Relaxed point defects in La6Sr6Pd24Zn8Rh (Pm-3m)

Each is one defect in a periodic cell, named by the atoms that it adds and removes. Nearby atoms may have rearranged, and its site needn't be the most stable one. Unless it was free, the lattice is the bulk crystal's, which may come from another functional.

One interstitial H atom (HLa6Pd24RhSr6Zn8), relaxed in r2SCAN with the lattice free:
46
Lattice="9.6812 0 0 0 9.6812 0 0 0 9.6812" pbc="T T T"
La 0 2.882 0
Pd 3.118 3.114 0
Pd 6.564 3.114 0
Pd 3.118 6.56 0
Pd 6.564 6.56 0
La 0 6.793 0
Rh 0 9.678 0
La 2.885 9.678 0
La 6.796 9.678 0
Pd 4.841 1.629 1.632
Pd 1.632 4.837 1.632
Pd 8.049 4.837 1.632
Pd 4.841 8.045 1.632
Sr 4.841 4.837 1.954
Zn 2.414 2.41 2.413
Zn 7.268 2.41 2.413
Zn 2.414 7.264 2.413
Zn 7.268 7.264 2.413
La 0 9.678 2.885
Pd 0 3.114 3.117
Pd 0 6.56 3.117
Pd 3.118 9.678 3.117
Pd 6.564 9.678 3.117
Pd 1.632 1.629 4.84
Pd 8.049 1.629 4.84
Sr 4.841 1.951 4.84
Sr 1.954 4.837 4.84
H 4.841 4.837 4.84
Sr 7.727 4.837 4.84
Sr 4.841 7.723 4.84
Pd 1.632 8.045 4.84
Pd 8.049 8.045 4.84
Pd 0 3.114 6.563
Pd 0 6.56 6.563
Pd 3.118 9.678 6.563
Pd 6.564 9.678 6.563
La 0 9.678 6.796
Zn 2.414 2.41 7.267
Zn 7.268 2.41 7.267
Zn 2.414 7.264 7.267
Zn 7.268 7.264 7.267
Sr 4.841 4.837 7.727
Pd 4.841 1.629 8.049
Pd 1.632 4.837 8.049
Pd 8.049 4.837 8.049
Pd 4.841 8.045 8.049
